Relaxed crystal structures

Mn3Au5 (C2/m), relaxed in r2SCAN:
{"group": "C2/m", "cell": {"a": 8.595, "b": 7.232, "c": 4.335, "beta": 94.04}, "sites": [["Mn", "2a", 0, 0, 0], ["Mn", "4i", 0.2671, 0, 0.4991], ["Au", "2b", 0, 0.5, 0], ["Au", "4e", 0.25, 0.25, 0], ["Au", "4h", 0, 0.221, 0.5]]}
